Relaxed crystal structures

Nb2MoO6 (P63/mcm), relaxed in r2SCAN:
{"group": "P6_3/mcm", "cell": {"a": 4.972, "c": 9.664}, "sites": [["Nb", "4c", "1/3", "2/3", 0.25], ["Mo", "2b", 0, 0, 0], ["O", "12k", 0.34, 0, 0.1235]]}

Nb2MoO6 (P21/c), relaxed in r2SCAN:
{"group": "P2_1/c", "cell": {"a": 10.187, "b": 4.849, "c": 10.117, "beta": 122.88}, "sites": [["Mo", "4e", 0.9324, 0.9991, 0.0752], ["Nb", "4e", 0.7501, 0.0195, 0.2453], ["Nb", "4e", 0.5975, 0.9859, 0.4166], ["O", "4e", 0.1154, 0.2291, 0.1132], ["O", "4e", 0.7674, 0.2124, 0.436], ["O", "4e", 0.4432, 0.1994, 0.7771], ["O", "4e", 0.0708, 0.7057, 0.2414], ["O", "4e", 0.7348, 0.6972, 0.5606], ["O", "4e", 0.4047, 0.6892, 0.9021]]}

Zr2MoO6 (P21/c), relaxed in r2SCAN:
{"group": "P2_1/c", "cell": {"a": 10.785, "b": 4.81, "c": 10.793, "beta": 127.2}, "sites": [["Mo", "4e", 0.921, 1.0058, 0.0877], ["Zr", "4e", 0.7565, 0.001, 0.2534], ["Zr", "4e", 0.5853, 0.9991, 0.4177], ["O", "4e", 0.0913, 0.1907, 0.0911], ["O", "4e", 0.7691, 0.2029, 0.4358], ["O", "4e", 0.4281, 0.189, 0.7644], ["O", "4e", 0.06, 0.7063, 0.2326], ["O", "4e", 0.7394, 0.6876, 0.5697], ["O", "4e", 0.399, 0.6898, 0.8992]]}

Nb2MoO6 (P21/c), relaxed in r2SCAN:
{"group": "P2_1/c", "cell": {"a": 5.707, "b": 5.087, "c": 15.18, "beta": 110.06}, "sites": [["Nb", "4e", 0.0221, 0.2073, 0.1666], ["Nb", "4e", 0.3198, 0.7494, 0.6599], ["Mo", "4e", 0.3805, 0.2093, 0.4994], ["O", "4e", 0.042, 0.1144, 0.9109], ["O", "4e", 0.117, 0.5698, 0.242], ["O", "4e", 0.2168, 0.0979, 0.5946], ["O", "4e", 0.2703, 0.6118, 0.9157], ["O", "4e", 0.3774, 0.069, 0.2481], ["O", "4e", 0.4496, 0.5668, 0.5779]]}

Nb2MoO6 (P42/mnm), relaxed in r2SCAN:
{"group": "P4_2/mnm", "cell": {"a": 4.916, "c": 8.714}, "sites": [["Mo", "2a", 0, 0, 0], ["Nb", "4e", 0, 0, 0.3223], ["O", "4f", 0.3059, 0.3059, 0], ["O", "8j", 0.2862, 0.2862, 0.3313]]}

Nb2MoO6 (Pbcn), relaxed in r2SCAN:
{"group": "Pbcn", "cell": {"a": 4.872, "b": 5.692, "c": 14.764}, "sites": [["Mo", "4c", 0, 0.9185, 0.25], ["Nb", "8d", -0.0075, 0.1476, 0.092], ["O", "8d", 0.2377, 0.3914, 0.1361], ["O", "8d", 0.2942, 0.3731, 0.4675], ["O", "8d", 0.2497, 0.328, 0.7991]]}

Nb2MoO6 (P21/c), relaxed in r2SCAN:
{"group": "P2_1/c", "cell": {"a": 7.451, "b": 4.773, "c": 11.901, "beta": 101.06}, "sites": [["Nb", "4e", -0.0159, 0.989, 0.1353], ["Nb", "4e", 0.6816, -0.0142, 0.4523], ["Mo", "4e", 0.6666, -0.0076, 0.1965], ["O", "4e", 0.7715, 0.248, 0.0845], ["O", "4e", 0.5536, 0.7708, 0.3227], ["O", "4e", 0.8842, 0.7216, 0.2427], ["O", "4e", 0.7858, 0.2164, 0.3448], ["O", "4e", 0.1066, 0.227, 0.0131], ["O", "4e", 0.5552, 0.7779, 0.563]]}

Nb2MoO6 (P21/c), relaxed in r2SCAN:
{"group": "P2_1/c", "cell": {"a": 14.917, "b": 4.836, "c": 5.713, "beta": 92.1}, "sites": [["Mo", "4e", 0.0765, -0.0016, 0.1154], ["Nb", "4e", 0.2378, 0.0151, 0.9166], ["Nb", "4e", 0.4206, 0.9807, 0.6025], ["O", "4e", 0.0323, 0.7518, 0.3599], ["O", "4e", 0.1283, 0.2604, 0.3571], ["O", "4e", 0.1977, 0.7361, 0.6616], ["O", "4e", 0.298, 0.2092, 0.6133], ["O", "4e", 0.3613, 0.7948, 0.9066], ["O", "4e", 0.4598, 0.2337, 0.347]]}

Nb2MoO6 (Pna21), relaxed in r2SCAN:
{"group": "Pna2_1", "cell": {"a": 9.72, "b": 8.91, "c": 4.861}, "sites": [["Mo", "4a", 0.1263, 0.2627, 0], ["Nb", "4a", 0.1333, 0.5566, 0.0131], ["Nb", "4a", 0.1146, 0.9018, 0.9874], ["O", "4a", 0.2388, 0.4167, 0.7779], ["O", "4a", 0.0146, 0.4135, 0.2264], ["O", "4a", 0.2229, 0.7513, 0.7994], ["O", "4a", 0.0239, 0.7483, 0.1951], ["O", "4a", 0.2229, 0.0801, 0.7956], ["O", "4a", 0.0254, 0.0786, 0.1884]]}

Nb2MoO6 (P42nm), relaxed in r2SCAN:
{"group": "P4_2nm", "cell": {"a": 4.903, "c": 8.79}, "sites": [["Mo", "2a", 0, 0, 0.012], ["Nb", "2a", 0, 0, 0.3213], ["Nb", "2a", 0, 0, 0.6708], ["O", "4c", 0.2836, 0.2836, 0.6758], ["O", "4c", 0.304, 0.304, 0.0081], ["O", "4c", 0.2911, 0.2911, 0.3366]]}

Nb2MoO6 (P-421m), relaxed in r2SCAN:
{"group": "P-42_1m", "cell": {"a": 4.869, "c": 8.864}, "sites": [["Nb", "2c", 0, 0.5, 0.0591], ["Nb", "2c", 0, 0.5, 0.4108], ["Mo", "2c", 0, 0.5, 0.7575], ["O", "4e", 0.1962, 0.6962, 0.2503], ["O", "4e", 0.2026, 0.7026, 0.5763], ["O", "4e", 0.2208, 0.7208, 0.9076]]}

Nb2MoO6 (P42/n), relaxed in r2SCAN:
{"group": "P4_2/n", "origin": 2, "cell": {"a": 9.721, "c": 8.91}, "sites": [["Mo", "8g", 0.7506, 0.0015, 0.0127], ["Nb", "8g", 0.7577, 0.0081, 0.3066], ["Nb", "8g", 0.7447, 0.9896, 0.6518], ["O", "8g", 0.8634, 0.8891, 0.1633], ["O", "8g", 0.6393, 0.1134, 0.1671], ["O", "8g", 0.8488, 0.8994, 0.4981], ["O", "8g", 0.6507, 0.098, 0.5016], ["O", "8g", 0.845, 0.9004, 0.8288], ["O", "8g", 0.6479, 0.0972, 0.8301]]}

Nb2MoO6 (P2/c), relaxed in r2SCAN:
{"group": "P2/c", "cell": {"a": 4.809, "b": 8.463, "c": 4.984, "beta": 87.94}, "sites": [["Mo", "2f", 0.5, 0.926, 0.25], ["Nb", "2f", 0.5, 0.6161, 0.25], ["Nb", "2e", 0, 0.2507, 0.25], ["O", "4g", 0.2385, 0.2415, 0.5697], ["O", "4g", 0.2393, 0.0947, 0.0854], ["O", "4g", 0.2655, 0.4226, 0.0792]]}

Nb2MoO6 (Pbcn), relaxed in r2SCAN:
{"group": "Pbcn", "cell": {"a": 4.897, "b": 17.19, "c": 4.877}, "sites": [["Mo", "4c", 0, 0.0399, 0.25], ["Nb", "4c", 0, 0.1988, 0.25], ["Nb", "4c", 0, 0.3834, 0.25], ["O", "8d", 0.7556, 0.1245, 0.0606], ["O", "8d", 0.7399, 0.0443, 0.5805], ["O", "8d", 0.7147, 0.2082, 0.5569]]}

Nb2MoO6 (P-1), relaxed in r2SCAN:
{"group": "P-1", "cell": {"a": 4.662, "b": 5.019, "c": 8.686, "alpha": 90.45, "beta": 103.67, "gamma": 94.64}, "sites": [["Mo", "2i", 0.0378, 0.8041, 0.0929], ["Nb", "2i", 0.3217, 0.1928, 0.5244], ["Nb", "2i", 0.4106, 0.6776, 0.7794], ["O", "2i", 0.7737, 0.1078, 0.0945], ["O", "2i", 0.349, 0.0018, 0.297], ["O", "2i", 0.8717, 1.1773, 0.4218], ["O", "2i", 0.6221, 0.5079, 0.6297], ["O", "2i", 0.1887, 0.3379, 0.7347], ["O", "2i", 0.741, 0.5522, 0.9344]]}

Nb2MoO6 (P21/c), relaxed in r2SCAN:
{"group": "P2_1/c", "cell": {"a": 5.737, "b": 4.806, "c": 15.508, "beta": 102.53}, "sites": [["Mo", "4e", 0.9045, -0.0001, 0.0906], ["Nb", "4e", 0.2331, -0.0234, 0.2392], ["Nb", "4e", 0.6171, 1.0011, 0.4194], ["O", "4e", 0.1412, 0.7641, 0.0294], ["O", "4e", 0.1979, 0.2465, 0.1336], ["O", "4e", 0.938, 0.748, 0.2], ["O", "4e", 0.5402, 0.2138, 0.3043], ["O", "4e", 0.3116, 0.7709, 0.3583], ["O", "4e", 0.3668, 0.2177, 0.4724]]}

Nb2MoO6 (C2), relaxed in r2SCAN+rVV10:
{"group": "C2", "cell": {"a": 14.705, "b": 8.835, "c": 4.713, "beta": 90.29}, "sites": [["Nb", "2a", 0, 0, 0], ["Nb", "2b", 0, 0.672, 0.5], ["Nb", "4c", 0.1607, 0.4958, 0.9925], ["Nb", "4c", 0.1674, 0.1725, 0.4983], ["Mo", "2a", 0, 0.3511, 0], ["Mo", "4c", 0.1705, 0.8322, 0.4974], ["O", "4c", 0.0519, 0.5182, 0.2525], ["O", "4c", 0.0537, 0.8412, 0.2495], ["O", "4c", 0.0578, 0.1651, 0.2213], ["O", "4c", 0.1077, 0.0039, 0.7319], ["O", "4c", 0.1108, 0.3296, 0.728], ["O", "4c", 0.113, 0.6639, 0.7445], ["O", "4c", 0.2181, 0.3401, 0.2405], ["O", "4c", 0.222, 0.659, 0.2499], ["O", "4c", 0.2249, 0.0056, 0.2622]]}

Nb2MoO6 (P21/c), relaxed in r2SCAN:
{"group": "P2_1/c", "cell": {"a": 8.419, "b": 4.785, "c": 11.908, "beta": 121.57}, "sites": [["Nb", "4e", 0.0124, 0.0226, 0.3694], ["Nb", "4e", 0.3321, 0.5018, 0.6225], ["Mo", "4e", 0.3376, 0.01, 0.3875], ["O", "4e", 0.1137, 0.2198, 0.5433], ["O", "4e", 0.1153, 0.2172, 0.7868], ["O", "4e", 0.2119, 0.701, 0.7053], ["O", "4e", 0.2263, 0.7429, 0.4682], ["O", "4e", 0.4451, 0.2358, 0.0502], ["O", "4e", 0.4533, 0.2332, 0.2929]]}

Nb2MoO6 (P21/m), relaxed in r2SCAN:
{"group": "P2_1/m", "cell": {"a": 6.892, "b": 8.554, "c": 6.875, "beta": 91.71}, "sites": [["Nb", "2e", 0.1236, 0.25, 0.3544], ["Nb", "2e", 0.6621, 0.25, 0.8559], ["Nb", "4f", 0.1535, 0.0645, 0.8447], ["Mo", "4f", 0.3825, 0.5894, 0.618], ["O", "2e", 0.315, 0.25, 0.8992], ["O", "2e", 0.3972, 0.25, 0.3272], ["O", "2e", 0.8418, 0.25, 0.4131], ["O", "2e", 0.9333, 0.25, 0.8217], ["O", "4f", 0.0746, 0.0798, 0.1513], ["O", "4f", 0.1705, 0.0846, 0.5587], ["O", "4f", 0.3445, 0.599, 0.9176], ["O", "4f", 0.4218, 0.5852, 0.3149]]}

Nb2MoO6 (P21/m), relaxed in HSE06:
{"group": "P2_1/m", "cell": {"a": 6.879, "b": 8.496, "c": 6.846, "beta": 91.53}, "sites": [["Nb", "2e", 0.1237, 0.25, 0.3542], ["Nb", "2e", 0.6635, 0.25, 0.8548], ["Nb", "4f", 0.1542, 0.0636, 0.8435], ["Mo", "4f", 0.3831, 0.59, 0.6172], ["O", "2e", 0.3119, 0.25, 0.8994], ["O", "2e", 0.3953, 0.25, 0.3277], ["O", "2e", 0.8428, 0.25, 0.4124], ["O", "2e", 0.933, 0.25, 0.8216], ["O", "4f", 0.0741, 0.0796, 0.1515], ["O", "4f", 0.1713, 0.0844, 0.5586], ["O", "4f", 0.3433, 0.5995, 0.9173], ["O", "4f", 0.4225, 0.5856, 0.3134]]}

Nb2MoO6 (Pna21), relaxed in HSE06:
{"group": "Pna2_1", "cell": {"a": 9.686, "b": 8.905, "c": 4.843}, "sites": [["Mo", "4a", 0.1262, 0.2627, 0], ["Nb", "4a", 0.1336, 0.5559, 0.0141], ["Nb", "4a", 0.1146, 0.9014, 0.9869], ["O", "4a", 0.239, 0.4174, 0.7781], ["O", "4a", 0.0145, 0.4151, 0.2258], ["O", "4a", 0.2214, 0.7519, 0.803], ["O", "4a", 0.0257, 0.7484, 0.1925], ["O", "4a", 0.223, 0.0785, 0.7953], ["O", "4a", 0.025, 0.0776, 0.1914]]}
